Relaxed point defects in Th2YSeCuO5 (P4/nmm)

Each is one defect in a periodic cell, named by the atoms that it adds and removes. Nearby atoms may have rearranged, and its site needn't be the most stable one. Unless it was free, the lattice is the bulk crystal's, which may come from another functional.

Y in place of one Se atom (Cu10O50Se9Th20Y11, charge +1, atomic moments summing to 1.6 μB), loosely relaxed in r2SCAN:
100
Lattice="7.8714 -3.9357 0 3.9357 7.8714 0 3.9357 0 19.8541" pbc="T T T"
Th 0.986 0.985 1.416
Th 4.919 0.982 1.416
Th 8.862 0.983 1.419
Th 4.922 4.915 1.418
Th 8.857 4.918 1.403
O 6.888 -2.955 2.793
O 4.922 -0.987 2.79
O 8.859 -0.985 2.803
O 2.954 0.984 2.803
O 6.89 0.983 2.8
O 10.827 0.982 2.811
O 4.923 2.949 2.808
O 8.857 2.952 2.798
O 6.891 4.917 2.79
O 4.921 6.886 2.803
Th 2.953 -0.984 4.221
Th 6.892 -0.988 4.221
Th 2.956 2.95 4.234
Th 6.892 2.951 4.228
Th 10.822 2.951 4.23
O 4.923 -0.985 5.603
O 8.859 -0.988 5.617
O 2.952 0.981 5.617
O 6.89 0.98 5.606
O 10.826 0.983 5.636
O 8.862 2.949 5.624
O 4.918 2.952 5.627
O 6.89 4.921 5.604
O 10.829 4.918 5.614
O 4.92 6.888 5.616
Y 8.858 -2.954 6.749
Y 4.92 0.97 6.736
Y 8.853 0.971 6.739
Y 4.927 4.93 6.74
Y 8.86 4.93 6.733
Se 6.891 2.952 8.314
Se 6.907 -0.979 8.384
Se 6.875 6.878 8.38
Se 10.762 -1.056 8.462
Se 10.885 3.022 8.465
Cu 10.821 0.982 9.829
Cu 8.824 2.867 9.825
Cu 4.954 3.042 9.818
Cu 4.919 -0.981 9.858
Cu 6.826 0.997 9.864
Cu 6.955 4.909 9.869
Cu 8.855 -1.191 10.18
Cu 2.748 0.895 10.184
Cu 12.808 3.154 10.179
Cu 11.04 5.002 10.179
Se 4.907 1.015 11.426
Se 8.839 1.012 11.438
Se 4.939 4.889 11.437
Se 8.878 4.888 11.428
Y 8.857 -2.954 12.522
Y 6.746 -0.804 13.01
Y 10.995 -0.846 13.034
Y 10.656 2.81 13.034
Y 7.035 6.704 13.01
Y 6.89 2.95 13.082
O 10.749 -2.955 13.993
O 8.848 -1.056 13.997
O 12.804 3.019 13.997
O 10.903 4.919 13.994
O 6.874 1.017 14.243
O 6.906 4.883 14.244
O 4.923 -0.986 14.264
O 10.826 0.982 14.271
O 8.83 2.938 14.25
O 4.949 2.962 14.251
Th 4.91 0.993 15.621
Th 8.838 0.97 15.623
Th 12.812 0.995 15.623
Th 8.87 4.906 15.622
Th 12.794 4.917 15.699
O 10.818 -2.946 16.973
O 8.852 -0.994 16.973
O 6.873 0.979 17.014
O 10.826 0.982 17.03
O 8.859 2.934 17.017
O 4.92 2.966 17.016
O 12.799 2.958 16.975
O 6.907 4.921 17.015
O 10.834 4.911 16.972
O 8.858 6.886 17.03
Th 6.89 2.95 18.447
Th 6.873 -0.974 18.456
Th 10.839 -0.969 18.456
Th 10.811 2.934 18.456
Th 14.779 2.938 18.456
O 10.829 -2.954 19.816
O 8.858 -0.983 19.815
O 12.792 -0.981 19.835
O 6.886 0.98 19.833
O 10.827 0.982 19.84
O 8.859 2.946 19.836
O 12.794 2.947 19.817
O 6.894 4.92 19.836
O 10.822 4.918 19.815
O 8.858 6.885 19.841

Y in place of one Se atom (Cu10O50Se9Th20Y11, charge +3), loosely relaxed in r2SCAN:
100
Lattice="7.8714 -3.9357 0 3.9357 7.8714 0 3.9357 0 19.8541" pbc="T T T"
Th 0.987 0.984 1.43
Th 4.92 0.982 1.432
Th 8.858 0.981 1.431
Th 4.924 4.916 1.433
Th 8.858 4.916 1.416
O 6.888 -2.956 2.795
O 4.922 -0.989 2.8
O 8.856 -0.985 2.808
O 2.954 0.983 2.807
O 6.889 0.983 2.811
O 10.826 0.982 2.812
O 4.923 2.95 2.809
O 8.857 2.95 2.797
O 6.893 4.916 2.799
O 4.924 6.885 2.808
Th 2.956 -0.986 4.227
Th 6.888 -0.986 4.227
Th 10.826 2.947 4.226
Th 2.954 2.951 4.229
Th 6.89 2.95 4.229
O 4.923 -0.986 5.643
O 8.856 -0.987 5.629
O 2.954 0.982 5.626
O 6.886 0.976 5.63
O 10.825 0.982 5.647
O 8.864 2.946 5.626
O 4.916 2.954 5.631
O 6.894 4.924 5.628
O 10.827 4.916 5.621
O 4.923 6.886 5.627
Y 8.857 -2.955 6.725
Y 4.911 0.986 6.726
Y 8.854 0.973 6.725
Y 4.926 4.927 6.725
Y 8.869 4.913 6.723
Se 6.891 2.95 8.317
Se 6.946 -1.037 8.478
Se 10.779 -1.048 8.482
Se 10.872 3.015 8.481
Se 6.833 6.939 8.481
Cu 4.921 -0.983 9.842
Cu 6.786 1.028 9.843
Cu 10.823 0.984 9.845
Cu 8.815 2.843 9.84
Cu 4.963 3.063 9.838
Cu 6.993 4.873 9.843
Cu 8.868 -1.236 10.124
Cu 12.779 3.205 10.125
Cu 2.747 0.97 10.163
Cu 11.03 4.935 10.162
Se 8.819 0.942 11.417
Se 4.895 1.028 11.426
Se 8.885 4.875 11.428
Se 4.962 4.961 11.417
Y 8.855 -2.949 12.615
Y 6.709 -0.765 13.007
Y 11.057 -0.802 13.007
Y 10.597 2.774 13.009
Y 7.076 6.661 13.009
Y 6.891 2.951 13.09
O 10.732 -2.949 13.876
O 8.859 -1.086 13.876
O 12.797 3.055 13.872
O 10.919 4.916 13.888
O 6.872 1.009 14.246
O 8.827 2.93 14.247
O 4.953 2.971 14.248
O 6.909 4.89 14.249
O 4.924 -0.984 14.265
O 10.828 0.985 14.261
Th 4.925 0.996 15.661
Th 8.844 0.985 15.658
Th 12.809 0.982 15.661
Th 8.857 4.905 15.658
Th 12.793 4.916 15.756
O 10.817 -2.945 16.948
O 8.85 -0.995 16.948
O 12.801 2.959 16.948
O 6.873 0.982 17.012
O 10.825 0.981 17.026
O 8.858 2.931 17.013
O 4.923 2.97 17.011
O 6.91 4.918 17.014
O 10.836 4.91 16.952
O 8.859 6.885 17.026
Th 6.871 -0.972 18.485
Th 10.841 -0.969 18.483
Th 6.889 2.949 18.483
Th 10.814 2.93 18.483
Th 14.78 2.939 18.482
O 10.828 -2.953 19.81
O 8.858 -0.984 19.81
O 12.791 -0.982 19.835
O 6.887 0.979 19.834
O 10.825 0.981 19.84
O 8.861 2.946 19.834
O 12.795 2.946 19.809
O 6.895 4.921 19.836
O 10.823 4.916 19.81
O 8.857 6.885 19.839

Y in place of one Se atom (Cu10O50Se9Th20Y11, charge -1, atomic moments summing to 1.6 μB), loosely relaxed in r2SCAN:
100
Lattice="7.8714 -3.9357 0 3.9357 7.8714 0 3.9357 0 19.8541" pbc="T T T"
Th 0.985 0.988 1.414
Th 4.919 0.982 1.415
Th 8.865 0.987 1.418
Th 4.92 4.912 1.418
Th 8.858 4.919 1.402
O 6.889 -2.95 2.78
O 4.921 -0.986 2.767
O 8.863 -0.983 2.792
O 2.952 0.982 2.788
O 6.892 0.982 2.788
O 10.827 0.983 2.786
O 4.923 2.947 2.796
O 8.858 2.955 2.788
O 6.89 4.919 2.78
O 4.918 6.888 2.789
Th 2.945 -0.985 4.232
Th 6.898 -0.984 4.233
Th 2.958 2.946 4.243
Th 6.89 2.951 4.247
Th 10.822 2.957 4.238
O 4.922 -0.984 5.54
O 8.865 -0.991 5.602
O 2.946 0.98 5.595
O 6.897 0.983 5.586
O 10.825 0.984 5.576
O 4.92 2.947 5.607
O 8.86 2.955 5.603
O 6.882 4.919 5.583
O 10.833 4.922 5.592
O 4.914 6.893 5.6
Y 8.857 -2.954 6.776
Y 4.925 0.952 6.753
Y 8.875 0.977 6.761
Y 4.904 4.927 6.76
Y 8.855 4.95 6.751
Se 6.834 -0.986 8.262
Se 10.822 -0.971 8.335
Se 10.828 2.94 8.335
Se 6.891 2.954 8.331
Se 6.942 6.882 8.26
Cu 8.842 2.845 9.828
Cu 4.938 3.057 9.828
Cu 4.922 -0.986 9.918
Cu 6.892 0.885 9.867
Cu 10.827 0.984 9.947
Cu 6.882 5.028 9.876
Cu 9.438 -1.363 10.307
Cu 12.215 3.325 10.308
Cu 7.176 -2.2 10.444
Cu 2.669 0.23 10.443
Se 4.977 1.036 11.421
Se 8.802 4.863 11.423
Se 8.846 1.058 11.479
Se 4.932 4.845 11.482
Y 8.858 -2.954 12.561
Y 6.749 -0.796 13.004
Y 11.001 -0.849 13.006
Y 10.649 2.813 13.006
Y 7.033 6.695 13.005
Y 6.891 2.95 13.061
O 10.768 -2.943 14.063
O 8.835 -1.039 14.068
O 12.818 3.003 14.069
O 10.885 4.907 14.062
O 4.923 -0.986 14.275
O 6.877 1.028 14.261
O 10.826 0.982 14.282
O 8.825 2.942 14.276
O 4.955 2.958 14.275
O 6.905 4.872 14.262
Th 4.901 1.002 15.599
Th 8.841 0.964 15.599
Th 12.811 1 15.597
Th 8.88 4.899 15.599
Th 12.795 4.918 15.699
O 10.819 -2.949 16.996
O 8.856 -0.993 16.995
O 6.876 0.977 17.023
O 10.827 0.983 17.04
O 8.863 2.937 17.031
O 4.919 2.964 17.03
O 12.797 2.957 16.997
O 6.905 4.924 17.023
O 10.834 4.913 16.996
O 8.858 6.886 17.04
Th 6.878 -0.97 18.444
Th 10.841 -0.97 18.444
Th 10.811 2.934 18.446
Th 14.775 2.937 18.445
Th 6.891 2.95 18.428
O 10.831 -2.953 19.817
O 8.859 -0.981 19.814
O 12.794 -0.979 19.836
O 6.885 0.982 19.831
O 10.827 0.983 19.839
O 8.858 2.947 19.835
O 12.793 2.947 19.819
O 6.895 4.919 19.829
O 10.821 4.92 19.818
O 8.859 6.886 19.838

Y in place of one Se atom (Cu10O50Se9Th20Y11, charge -3, atomic moments summing to 1.7 μB), loosely relaxed in r2SCAN:
100
Lattice="7.8714 -3.9357 0 3.9357 7.8714 0 3.9357 0 19.8541" pbc="T T T"
Th 0.99 0.991 1.405
Th 4.924 0.982 1.405
Th 8.871 0.989 1.405
Th 4.926 4.916 1.405
Th 8.862 4.925 1.394
O 6.897 -2.942 2.777
O 4.929 -0.982 2.765
O 8.87 -0.98 2.781
O 2.958 0.984 2.78
O 6.9 0.987 2.772
O 10.834 0.989 2.768
O 4.928 2.951 2.773
O 8.869 2.961 2.772
O 6.896 4.926 2.773
O 4.926 6.893 2.78
Th 2.956 -0.978 4.237
Th 6.909 -0.974 4.236
Th 2.966 2.949 4.235
Th 6.901 2.958 4.232
Th 10.834 2.967 4.236
O 4.935 -0.976 5.527
O 10.837 0.99 5.53
O 8.879 -0.985 5.585
O 2.958 0.986 5.58
O 6.91 1 5.561
O 4.94 2.954 5.563
O 8.863 2.967 5.565
O 6.896 4.922 5.566
O 10.846 4.935 5.578
O 4.925 6.905 5.583
Y 8.871 -2.943 6.798
Y 4.945 0.969 6.76
Y 8.895 0.997 6.759
Y 4.906 4.922 6.757
Y 8.866 4.956 6.76
Se 6.874 -0.958 8.247
Se 6.951 6.904 8.25
Se 10.865 -0.946 8.269
Se 10.832 2.935 8.256
Se 6.909 2.96 8.323
Cu 6.972 0.899 9.815
Cu 10.831 0.996 9.848
Cu 4.88 2.929 9.824
Cu 8.96 2.937 9.832
Cu 6.762 5.053 9.789
Cu 4.948 -0.995 9.916
Cu 8.868 -1.278 10.48
Cu 2.728 0.824 10.519
Cu 12.612 3.191 10.52
Cu 10.941 4.997 10.597
Se 5.095 1.008 11.427
Se 8.621 4.869 11.424
Se 8.883 1.079 11.454
Se 4.896 4.787 11.456
Y 8.853 -2.957 12.642
Y 10.972 -0.873 12.98
Y 6.765 -0.839 12.993
Y 10.665 2.824 12.993
Y 6.994 6.726 12.993
Y 6.882 2.941 13.054
O 10.795 -2.946 14.125
O 8.836 -1.019 14.126
O 12.799 2.973 14.127
O 10.842 4.9 14.127
O 4.912 -0.99 14.269
O 6.873 1.016 14.268
O 10.82 0.97 14.284
O 8.807 2.93 14.269
O 4.954 2.956 14.264
O 6.893 4.871 14.269
Th 8.841 0.946 15.568
Th 4.886 0.992 15.566
Th 12.801 1.008 15.568
Th 8.883 4.9 15.567
Th 12.788 4.915 15.676
O 10.826 -2.952 17.038
O 8.854 -0.985 17.037
O 6.875 0.977 17.033
O 10.824 0.98 17.047
O 8.861 2.935 17.032
O 12.794 2.945 17.038
O 4.916 2.96 17.031
O 6.901 4.92 17.032
O 10.819 4.914 17.038
O 8.856 6.884 17.041
Th 6.877 -0.969 18.427
Th 10.843 -0.972 18.428
Th 6.891 2.949 18.398
Th 10.809 2.937 18.429
Th 14.775 2.934 18.427
O 10.833 -2.952 19.831
O 8.862 -0.98 19.825
O 12.799 -0.979 19.835
O 6.888 0.986 19.834
O 10.829 0.983 19.839
O 8.857 2.948 19.832
O 12.796 2.948 19.828
O 6.898 4.917 19.829
O 10.825 4.921 19.829
O 8.86 6.889 19.84

Y in place of one Se atom (Cu10O50Se9Th20Y11, charge +2, atomic moments summing to 0.8 μB), loosely relaxed in r2SCAN:
100
Lattice="7.8714 -3.9357 0 3.9357 7.8714 0 3.9357 0 19.8541" pbc="T T T"
Th 0.984 0.985 1.424
Th 4.917 0.983 1.423
Th 8.86 0.984 1.425
Th 4.923 4.916 1.423
Th 8.856 4.917 1.411
O 6.886 -2.954 2.802
O 4.921 -0.986 2.804
O 8.855 -0.984 2.812
O 2.952 0.983 2.811
O 6.888 0.984 2.813
O 10.827 0.982 2.814
O 4.922 2.95 2.813
O 8.856 2.952 2.801
O 6.891 4.918 2.804
O 4.922 6.886 2.813
Th 2.955 -0.986 4.229
Th 6.889 -0.986 4.228
Th 2.952 2.95 4.23
Th 6.891 2.951 4.23
Th 10.824 2.951 4.227
O 4.923 -0.986 5.635
O 8.857 -0.986 5.631
O 2.954 0.982 5.626
O 6.888 0.979 5.628
O 10.826 0.983 5.637
O 8.862 2.949 5.625
O 4.918 2.951 5.628
O 6.891 4.922 5.626
O 10.827 4.917 5.625
O 4.921 6.886 5.628
Y 8.859 -2.954 6.735
Y 4.914 0.983 6.732
Y 8.856 0.977 6.731
Y 4.923 4.924 6.732
Y 8.865 4.917 6.729
Se 6.895 2.952 8.338
Se 6.93 -1.011 8.439
Se 10.821 -1.027 8.438
Se 10.845 2.987 8.441
Se 6.856 6.905 8.433
Cu 4.918 -0.979 9.845
Cu 6.779 1.025 9.872
Cu 10.821 0.977 9.869
Cu 8.823 2.831 9.879
Cu 4.963 3.073 9.877
Cu 7.003 4.879 9.881
Cu 8.885 -1.236 10.048
Cu 2.768 0.959 10.094
Cu 12.786 3.193 10.056
Cu 11.027 4.932 10.088
Se 8.829 0.906 11.424
Se 4.872 1.015 11.431
Se 8.916 4.886 11.431
Se 4.953 4.99 11.427
Y 8.857 -2.953 12.501
Y 6.738 -0.809 13.043
Y 11.01 -0.834 13.04
Y 10.641 2.798 13.042
Y 7.04 6.711 13.038
Y 6.888 2.952 13.092
O 10.741 -2.948 13.954
O 8.856 -1.079 13.957
O 12.795 3.044 13.954
O 10.909 4.913 13.96
O 6.874 1.015 14.244
O 8.821 2.932 14.241
O 4.957 2.969 14.243
O 6.906 4.887 14.242
O 4.921 -0.985 14.272
O 10.826 0.983 14.271
Th 4.912 0.997 15.641
Th 8.843 0.971 15.64
Th 12.808 0.996 15.638
Th 8.866 4.904 15.642
Th 12.793 4.918 15.704
O 10.818 -2.944 16.963
O 8.848 -0.992 16.963
O 6.871 0.982 17.013
O 10.826 0.983 17.032
O 8.858 2.931 17.011
O 4.921 2.97 17.012
O 12.801 2.958 16.964
O 6.907 4.92 17.012
O 10.833 4.911 16.963
O 8.858 6.887 17.03
Th 6.872 -0.976 18.466
Th 10.834 -0.97 18.465
Th 10.812 2.937 18.465
Th 14.779 2.94 18.465
Th 6.891 2.952 18.464
O 10.826 -2.953 19.817
O 8.856 -0.982 19.818
O 12.79 -0.981 19.836
O 6.885 0.981 19.836
O 10.825 0.983 19.844
O 8.859 2.947 19.838
O 12.793 2.947 19.816
O 6.892 4.922 19.838
O 10.823 4.918 19.818
O 8.857 6.887 19.844

Y in place of one Se atom (Cu10O50Se9Th20Y11, charge -2, atomic moments summing to 0.9 μB), loosely relaxed in r2SCAN:
100
Lattice="7.8714 -3.9357 0 3.9357 7.8714 0 3.9357 0 19.8541" pbc="T T T"
Th 0.985 0.984 1.408
Th 4.921 0.979 1.406
Th 8.861 0.984 1.406
Th 4.922 4.915 1.406
Th 8.856 4.92 1.393
O 6.887 -2.949 2.77
O 4.92 -0.987 2.759
O 8.86 -0.985 2.78
O 2.953 0.98 2.779
O 6.891 0.981 2.776
O 10.826 0.983 2.766
O 4.919 2.948 2.776
O 8.858 2.954 2.766
O 6.889 4.919 2.765
O 4.917 6.886 2.778
Th 2.949 -0.987 4.226
Th 6.891 -0.984 4.228
Th 2.956 2.947 4.231
Th 6.889 2.951 4.228
Th 10.819 2.955 4.226
O 4.92 -0.984 5.533
O 10.822 0.984 5.534
O 8.86 -0.993 5.578
O 2.947 0.98 5.576
O 6.892 0.989 5.568
O 4.93 2.947 5.571
O 8.846 2.956 5.569
O 6.883 4.913 5.564
O 10.828 4.921 5.574
O 4.913 6.895 5.573
Y 8.856 -2.954 6.764
Y 4.928 0.972 6.755
Y 8.867 0.983 6.753
Y 4.907 4.92 6.751
Y 8.847 4.932 6.751
Se 6.835 -0.966 8.212
Se 10.863 -0.933 8.216
Se 10.785 2.899 8.213
Se 6.934 6.868 8.2
Se 6.888 2.96 8.4
Cu 6.961 0.814 9.908
Cu 8.945 2.862 9.901
Cu 4.833 3.028 9.909
Cu 10.824 0.98 9.955
Cu 6.81 5.161 9.951
Cu 4.939 -0.981 10.1
Cu 7.466 -1.848 10.373
Cu 9.991 -1.58 10.375
Cu 2.388 -0.117 10.371
Cu 11.667 3.543 10.37
Se 8.869 1.046 11.522
Se 5.093 1.069 11.481
Se 8.694 4.831 11.473
Se 4.901 4.854 11.524
Y 8.859 -2.959 12.508
Y 6.76 -0.799 13.016
Y 11.015 -0.849 13.011
Y 10.636 2.807 13.008
Y 7.029 6.699 13.015
Y 6.892 2.949 13.056
O 10.778 -2.946 14.07
O 8.846 -1.047 14.088
O 12.81 3.008 14.089
O 10.879 4.905 14.068
O 4.926 -0.987 14.29
O 6.891 1.019 14.298
O 10.826 0.981 14.306
O 8.821 2.945 14.305
O 4.962 2.953 14.305
O 6.894 4.879 14.294
Th 4.904 0.997 15.593
Th 8.845 0.962 15.597
Th 12.808 1.002 15.594
Th 8.88 4.901 15.592
Th 12.796 4.916 15.668
O 10.818 -2.948 16.994
O 8.854 -0.996 17
O 6.879 0.977 17.041
O 8.864 2.937 17.043
O 4.919 2.961 17.044
O 12.8 2.959 17.001
O 6.904 4.921 17.037
O 10.837 4.911 16.994
O 8.859 6.885 17.046
O 10.827 0.982 17.053
Th 6.874 -0.975 18.433
Th 10.839 -0.971 18.436
Th 6.891 2.949 18.424
Th 10.815 2.934 18.438
Th 14.778 2.939 18.433
O 10.83 -2.953 19.814
O 8.857 -0.983 19.811
O 12.793 -0.983 19.835
O 6.886 0.979 19.833
O 10.826 0.981 19.836
O 8.859 2.947 19.833
O 12.796 2.947 19.814
O 6.894 4.919 19.827
O 10.823 4.918 19.812
O 8.858 6.886 19.836

Y in place of one Cu atom (Cu9O50Se10Th20Y11, charge +2), loosely relaxed in r2SCAN:
100
Lattice="7.8714 -3.9357 0 3.9357 7.8714 0 3.9357 0 19.8541" pbc="T T T"
O 2.953 0.983 0.001
Th 0.984 0.981 1.386
Th 4.923 0.985 1.387
Th 8.856 0.982 1.383
Th 4.92 4.919 1.386
Th 8.858 4.922 1.383
O 6.889 -2.953 2.791
O 4.922 -0.982 2.798
O 8.855 -0.986 2.797
O 2.953 0.984 2.805
O 6.89 0.985 2.792
O 10.822 0.979 2.792
O 4.919 2.953 2.797
O 8.857 2.953 2.79
O 6.891 4.926 2.791
O 4.922 6.886 2.797
Th 2.957 -0.98 4.173
Th 6.889 -0.983 4.156
Th 2.949 2.949 4.172
Th 10.822 2.943 4.155
Th 6.891 2.962 4.154
O 4.924 -0.983 5.597
O 8.854 -0.982 5.595
O 2.953 0.985 5.622
O 6.899 0.992 5.574
O 10.822 0.983 5.579
O 4.921 2.952 5.59
O 8.856 2.953 5.582
O 6.891 4.922 5.579
O 10.813 4.915 5.573
O 4.92 6.888 5.59
Y 8.816 -2.952 6.613
Y 4.961 0.988 6.617
Y 4.92 4.92 6.64
Y 8.856 4.904 6.65
Y 8.858 1.002 6.65
Se 6.892 -0.978 8.3
Se 10.806 2.893 8.337
Se 6.91 3.021 8.337
Se 10.831 -0.835 8.362
Se 6.885 6.741 8.353
Cu 6.902 1.059 9.771
Cu 10.818 4.863 9.769
Cu 5.088 -1.135 9.93
Y 2.951 0.989 9.904
Cu 12.649 2.76 9.906
Cu 8.859 2.957 9.928
Cu 5.08 3.119 9.931
Cu 8.667 -0.836 9.952
Cu 10.764 0.98 10.071
Cu 6.937 4.931 10.074
Se 8.704 -2.957 11.489
Se 5.065 0.979 11.479
Se 8.799 1.008 11.511
Se 8.912 4.902 11.509
Se 4.918 4.922 11.559
Y 6.886 -0.986 13.202
Y 10.823 -0.943 13.231
Y 6.905 2.949 13.193
Y 10.805 2.951 13.194
Y 6.889 6.841 13.233
O 10.823 -2.954 14.222
O 4.922 2.95 14.248
O 12.789 2.949 14.25
O 4.92 -0.985 14.253
O 8.856 -0.987 14.252
O 6.888 0.983 14.264
O 10.818 0.994 14.273
O 8.855 2.95 14.262
O 6.893 4.904 14.273
O 10.824 4.917 14.264
Th 4.919 0.985 15.673
Th 8.848 0.984 15.689
Th 12.792 0.981 15.689
Th 8.863 4.916 15.688
Th 12.792 4.915 15.676
O 10.824 -2.954 17.038
O 8.855 -0.986 17.046
O 12.794 2.948 17.047
O 4.919 2.951 17.048
O 8.859 6.887 17.047
O 6.884 0.985 17.055
O 10.824 0.982 17.054
O 8.856 2.95 17.053
O 6.889 4.918 17.055
O 10.827 4.916 17.054
Th 6.889 -0.985 18.459
Th 10.821 -0.986 18.458
Th 10.825 2.948 18.462
Th 6.887 2.952 18.463
Th 14.763 2.951 18.458
O 10.825 -2.953 19.845
O 8.856 -0.984 19.85
O 12.791 -0.986 19.849
O 12.793 2.952 19.848
O 6.888 4.92 19.85
O 8.858 6.886 19.849
O 10.825 0.981 19.85
O 8.856 2.951 19.851
O 10.825 4.918 19.85

Y in place of one Cu atom (Cu9O50Se10Th20Y11, charge +1, atomic moments summing to 0.7 μB), loosely relaxed in r2SCAN:
100
Lattice="7.8714 -3.9357 0 3.9357 7.8714 0 3.9357 0 19.8541" pbc="T T T"
O 6.883 -2.949 0.002
O 4.913 -0.98 0.004
O 8.851 -0.984 0.002
O 2.948 0.987 0.007
O 6.884 0.987 0.001
O 4.914 2.954 0.002
O 8.85 2.952 0.003
O 2.949 4.923 0.004
O 6.884 4.924 0.002
O 4.911 6.887 0.004
Th 0.984 0.977 1.395
Th 4.92 0.983 1.396
Th 8.857 0.977 1.392
Th 4.921 4.916 1.396
Th 8.856 4.919 1.392
O 6.892 -2.963 2.799
O 4.926 -0.991 2.801
O 8.862 -0.996 2.803
O 2.955 0.971 2.807
O 6.894 0.97 2.794
O 10.826 0.97 2.801
O 4.924 2.944 2.799
O 8.866 2.943 2.794
O 6.894 4.915 2.793
O 4.927 6.878 2.805
Th 2.964 -0.998 4.185
Th 6.899 -1.002 4.176
Th 2.959 2.934 4.183
Th 6.901 2.943 4.162
Th 10.834 2.931 4.179
O 4.942 -1.008 5.581
O 8.869 -0.994 5.603
O 2.982 0.965 5.615
O 6.909 0.973 5.574
O 10.835 0.964 5.584
O 4.935 2.927 5.581
O 8.865 2.924 5.578
O 6.91 4.89 5.568
O 10.828 4.893 5.583
O 4.933 6.856 5.603
Y 8.853 -2.976 6.636
Y 4.977 0.962 6.634
Y 4.941 4.886 6.645
Y 8.865 0.979 6.667
Y 8.876 4.877 6.663
Se 6.837 -0.983 8.334
Se 10.918 -0.834 8.347
Se 6.878 2.953 8.343
Se 7.055 6.655 8.278
Se 10.659 2.894 8.422
Cu 11.743 4.843 9.422
Cu 12.77 2.458 9.488
Cu 8.759 -0.682 9.772
Y 2.777 0.909 9.84
Cu 6.788 1.02 9.84
Cu 4.999 3.143 9.942
Cu 5.126 -1.107 10.042
Cu 8.735 2.944 10.04
Cu 6.954 4.887 10.024
Cu 10.732 0.99 10.085
Se 4.943 1.038 11.498
Se 8.754 0.981 11.535
Se 4.902 5.017 11.527
Se 8.841 4.914 11.552
Se 8.716 -2.847 11.673
Y 6.868 -0.967 13.194
Y 10.775 -0.94 13.212
Y 6.879 2.992 13.176
Y 10.79 2.997 13.174
Y 6.863 6.87 13.221
O 4.891 2.98 14.244
O 10.803 -2.93 14.257
O 4.895 -0.959 14.264
O 8.827 -0.952 14.301
O 6.863 1.015 14.263
O 10.794 1.022 14.26
O 8.833 2.975 14.265
O 12.763 2.968 14.273
O 6.856 4.934 14.293
O 10.795 4.942 14.297
Th 4.901 1.008 15.666
Th 8.828 1.01 15.678
Th 12.766 1.001 15.678
Th 8.837 4.937 15.684
Th 12.775 4.933 15.68
O 10.808 -2.938 17.054
O 8.839 -0.969 17.068
O 6.87 0.999 17.058
O 10.804 0.996 17.057
O 4.903 2.968 17.052
O 8.842 2.971 17.061
O 12.776 2.964 17.06
O 6.869 4.931 17.068
O 10.809 4.933 17.067
O 8.842 6.904 17.054
Th 6.874 -0.972 18.462
Th 10.813 -0.979 18.461
Th 6.877 2.958 18.462
Th 10.815 2.961 18.464
Th 14.749 2.961 18.458

Cu in place of one O atom (Cu11O49Se10Th20Y10, charge +1), loosely relaxed in r2SCAN:
100
Lattice="7.8714 -3.9357 0 3.9357 7.8714 0 3.9357 0 19.8541" pbc="T T T"
O 2.95 0.979 0.022
Th 0.977 0.989 1.387
Th 4.925 0.988 1.38
Th 8.86 0.976 1.389
Th 4.904 4.903 1.367
Th 8.869 4.905 1.357
O 6.897 -2.948 2.799
O 4.919 -0.998 2.775
O 8.859 -0.979 2.816
O 6.879 0.987 2.796
O 10.823 0.957 2.832
O 4.907 2.95 2.806
O 8.868 2.95 2.797
O 6.89 4.904 2.77
O 4.914 6.869 2.778
O 2.947 0.985 2.882
Th 2.948 -1.035 4.083
Th 6.874 -0.962 4.185
Th 2.953 2.953 4.225
Th 6.902 2.951 4.175
Th 10.824 2.972 4.199
O 8.864 -1.001 5.617
O 4.883 -0.905 5.62
O 6.992 1.003 5.583
O 10.849 0.998 5.597
O 4.937 2.946 5.613
O 8.863 2.979 5.603
O 6.862 4.933 5.569
O 10.718 4.971 5.581
O 4.915 6.952 5.628
Cu 2.957 0.073 6.562
Y 8.929 1.016 6.722
Y 4.92 4.965 6.722
Y 8.782 4.964 6.706
Y 8.533 -2.812 6.871
Y 5.239 1.145 6.867
Se 10.836 -0.965 8.34
Se 6.863 -0.929 8.41
Se 6.945 2.977 8.383
Se 10.79 2.982 8.359
Se 6.861 6.703 8.586
Cu 8.885 -0.985 9.903
Cu 10.814 0.93 9.902
Cu 2.951 1.002 9.886
Cu 4.902 2.929 9.903
Cu 4.962 -0.993 10.023
Cu 6.908 1.042 9.992
Cu 8.911 2.917 9.997
Cu 12.656 2.932 9.994
Cu 10.822 4.923 9.952
Cu 6.881 4.692 10.18
Se 8.869 -2.939 11.462
Se 4.911 0.997 11.473
Se 8.861 0.967 11.492
Se 4.868 4.9 11.504
Se 8.903 4.9 11.516
Y 6.893 -0.994 13.126
Y 10.827 -0.99 13.124
Y 6.888 2.935 13.132
Y 10.823 2.944 13.127
Y 6.886 6.88 13.121
O 10.825 -2.962 14.225
O 4.919 -0.992 14.225
O 8.858 -0.992 14.231
O 6.888 0.971 14.235
O 10.823 0.975 14.236
O 4.921 2.94 14.236
O 8.856 2.941 14.235
O 12.794 2.945 14.226
O 6.888 4.911 14.222
O 10.828 4.911 14.233
Th 4.918 0.973 15.625
Th 8.856 0.974 15.629
Th 12.793 0.976 15.623
Th 8.856 4.911 15.623
Th 12.794 4.912 15.624
O 10.825 -2.959 17.035
O 8.855 -0.992 17.034
O 6.886 0.975 17.046
O 10.825 0.977 17.035
O 4.92 2.944 17.037
O 8.855 2.943 17.036
O 12.793 2.944 17.03
O 6.889 4.909 17.033
O 10.824 4.913 17.032
O 8.856 6.877 17.03
Th 6.886 -0.994 18.435
Th 10.824 -0.985 18.429
Th 6.885 2.942 18.428
Th 10.826 2.945 18.427
Th 14.764 2.943 18.424
O 10.83 -2.957 19.843
O 8.857 -0.988 19.839
O 8.852 2.942 19.842
O 12.799 2.942 19.839
O 6.885 4.909 19.849
O 10.822 4.909 19.837
O 8.853 6.882 19.842
O 12.79 -0.989 19.851
O 10.823 0.981 19.852
